Relaxed surfaces of BaAsBO5 (P3121)

Miller indices refer to the conventional cell with roughly a = 7.3 Å, c = 7.1 Å. A slab's termination, or an adsorbate's site, needn't be the most stable one. Unless it was free, the lattice is the bulk crystal's, which may come from another functional.

A (10-10) slab (6 As, 6 B, 6 Ba and 30 O atoms), relaxed in r2SCAN:
48
Lattice="7.1215 0 0 0 7.3198 0 0 0 29.5502" pbc="T T F"
O 4.859 0.96 8.076
O 2.649 2.695 8.815
As 3.676 1.443 9.118
Ba 0.136 1.438 9.316
O 2.576 0.192 9.645
O 0.05 3.728 10.514
O 4.611 1.774 10.575
O 2.275 5.519 10.769
B 2.423 7.001 11.031
O 5.966 7.255 11.44
As 1.161 4.454 11.519
Ba 4.673 4.454 11.589
O 1.205 0.218 11.652
B 4.776 0.755 11.653
O 3.6 7.251 11.852
B 0.015 6.959 12.245
O 2.136 3.468 12.419
O 0.147 5.47 12.493
O 4.962 1.729 12.823
O 6.968 0.088 13.687
Ba 2.392 1.416 14.085
As 5.959 1.401 14.19
O 4.595 4.588 14.177
O 7.024 2.616 14.52
O 2.471 6.276 15.031
O 4.901 0.929 15.373
As 3.536 5.061 15.36
Ba 7.103 5.076 15.465
O 2.528 3.748 15.863
O 4.533 5.389 16.727
O 2.226 1.81 17.057
O 0.238 7.128 17.131
B 2.359 3.299 17.305
O 5.895 3.591 17.698
O 1.169 3.878 17.899
B 4.72 4.415 17.898
As 1.213 0.794 18.031
Ba 4.823 0.794 17.961
O 3.53 3.595 18.11
B 7.072 3.341 18.519
O 0.099 1.859 18.781
O 2.324 0.068 19.036
O 4.884 5.434 18.975
O 6.919 3.852 19.905
Ba 2.238 5.098 20.234
As 5.819 5.103 20.433
O 6.847 6.355 20.736
O 4.636 4.62 21.474

A (10-12) slab (12 As, 12 B, 12 Ba and 60 O atoms), relaxed in r2SCAN with the first 38 atoms held:
96
Lattice="7.3198 0 0 0 14.5415 0 0 0 28.6547" pbc="T T F"
O 6.351 5.518 12.165
O 3.593 0.393 12.322
O 5.366 10.082 12.363
Ba 1.429 4.483 12.598
As 5.106 11.78 12.583
O 0.208 1.744 12.775
As 4.428 1.744 12.775
Ba 0.801 9.015 12.775
B 4.365 9.015 12.775
As 5.106 6.25 12.967
Ba 1.429 13.546 12.953
O 3.593 3.095 13.229
O 5.366 7.947 13.187
O 6.351 12.511 13.385
O 3.788 11.879 13.701
O 3.556 9.438 13.898
O 5.485 1.45 14.114
B 6.967 1.793 14.109
O 1.036 6.782 14.178
O 4.696 5.72 14.477
B 3.307 10.71 14.546
O 1.826 11.052 14.541
O 7.216 3.064 14.756
O 0.128 0.623 14.954
O 2.691 14.533 15.27
O 7.253 9.407 15.426
O 1.706 4.555 15.467
As 1.446 6.253 15.688
Ba 5.089 13.498 15.702
B 0.705 3.488 15.88
Ba 4.461 3.488 15.88
As 0.768 10.758 15.88
O 3.868 10.758 15.88
As 1.446 0.723 16.071
Ba 5.089 8.019 16.057
O 1.706 2.42 16.292
O 7.253 12.109 16.333
O 2.691 6.984 16.489
O 0.092 3.209 8.118
O 5.197 12.469 8.21
B 6.441 12.728 8.561
O 6.95 13.997 8.702
O 7.232 11.593 8.949
O 2.6 11.002 9.044
O 1.516 0.974 9.063
As 1.237 2.685 9.179
O 0.429 5.846 9.269
O 2.754 3.322 9.43
Ba 4.921 10.103 9.41
Ba 4.194 14.448 9.606
B 0.603 14.504 9.645
Ba 5.526 4.398 9.722
O 2.934 7.332 9.671
As 1.155 7.2 9.842
O 0.27 8.6 9.835
As 1.379 11.701 9.873
O 1.628 13.424 10.028
O 0.334 2.838 10.705
O 7.229 0.419 10.833
O 4.671 12.31 11.079
B 3.114 7.306 11.183
B 7.028 1.693 11.442
O 5.495 2.078 11.419
O 1.09 11.24 11.439
O 1.676 6.965 11.527
O 3.581 8.582 11.64
O 3.887 6.152 11.702
O 7.241 3.92 17.014
O 0.228 6.35 16.953
O 5.336 5.537 17.128
O 4.75 1.263 17.215
O 1.835 10.424 17.236
B 3.368 10.809 17.213
B 6.774 5.196 17.472
O 1.011 0.192 17.576
O 3.569 12.083 17.821
O 3.994 9.664 17.949
O 5.288 13.619 18.627
As 5.039 0.801 18.782
O 3.93 3.903 18.819
As 4.815 5.302 18.813
Ba 1.866 8.104 18.933
O 6.594 5.17 18.983
B 4.263 12.539 19.01
Ba 0.534 12.595 19.048
Ba 1.261 2.4 19.245
O 6.414 9.181 19.225
O 4.089 6.656 19.386
As 4.897 9.818 19.476
O 6.259 1.5 19.611
O 5.175 11.528 19.592
O 3.572 0.909 19.706
O 3.29 13.047 19.952
B 2.781 14.315 20.094
O 1.537 0.033 20.445
O 3.752 9.293 20.536

A (10-10) slab (9 As, 9 B, 9 Ba and 45 O atoms), relaxed in r2SCAN with the first 32 atoms held:
72
Lattice="7.1215 0 0 0 7.3198 0 0 0 35.8893" pbc="T T F"
Ba 2.374 1.429 14.081
As 5.935 1.446 14.11
O 4.618 4.696 14.239
O 6.992 2.691 14.355
O 2.504 6.351 15.195
O 4.878 1.036 15.311
As 3.561 5.106 15.44
Ba 0 5.089 15.469
O 2.537 3.788 15.9
O 4.584 5.366 16.812
O 2.21 1.826 17.033
O 0.13 7.253 16.989
B 2.374 3.307 17.334
O 5.935 3.556 17.764
As 1.187 0.768 17.945
Ba 4.748 0.801 17.945
O 1.187 3.868 17.945
B 4.748 4.365 17.945
O 3.561 3.556 18.125
B 0 3.307 18.555
O 0.164 1.826 18.856
O 2.244 7.253 18.9
O 4.911 5.366 19.078
O 6.958 3.788 19.989
Ba 2.374 5.089 20.42
As 5.935 5.106 20.449
O 4.618 1.036 20.578
O 6.992 6.351 20.694
O 2.504 2.691 21.534
O 4.878 4.696 21.65
Ba 0 1.429 21.808
As 3.561 1.446 21.779
O 4.828 0.94 8.019
O 2.603 2.663 8.742
As 3.642 1.423 9.056
Ba 0.106 1.436 9.273
O 2.547 0.172 9.6
O 4.579 1.766 10.51
O 0.048 3.679 10.568
O 2.248 5.508 10.743
B 2.4 6.994 10.989
O 5.946 7.259 11.403
As 1.156 4.454 11.538
O 1.188 0.224 11.615
B 4.746 0.758 11.596
Ba 4.669 4.465 11.617
O 3.58 7.243 11.805
B 7.118 6.975 12.212
O 2.163 3.522 12.465
O 0.136 5.489 12.488
O 4.918 1.741 12.751
O 6.945 0.119 13.65
O 2.55 0.119 22.239
O 4.577 1.741 23.138
O 0.211 3.522 23.424
O 2.238 5.489 23.401
B 2.377 6.975 23.678
O 5.915 7.243 24.085
O 1.186 0.224 24.274
B 4.749 0.758 24.293
Ba 4.826 4.465 24.272
As 1.218 4.454 24.351
O 3.549 7.259 24.486
B 7.095 6.994 24.9
O 0.126 5.508 25.146
O 2.325 3.679 25.321
O 4.916 1.766 25.379
O 6.949 0.172 26.29
Ba 2.267 1.436 26.616
As 5.854 1.423 26.833
O 6.892 2.663 27.147
O 4.667 0.94 27.871
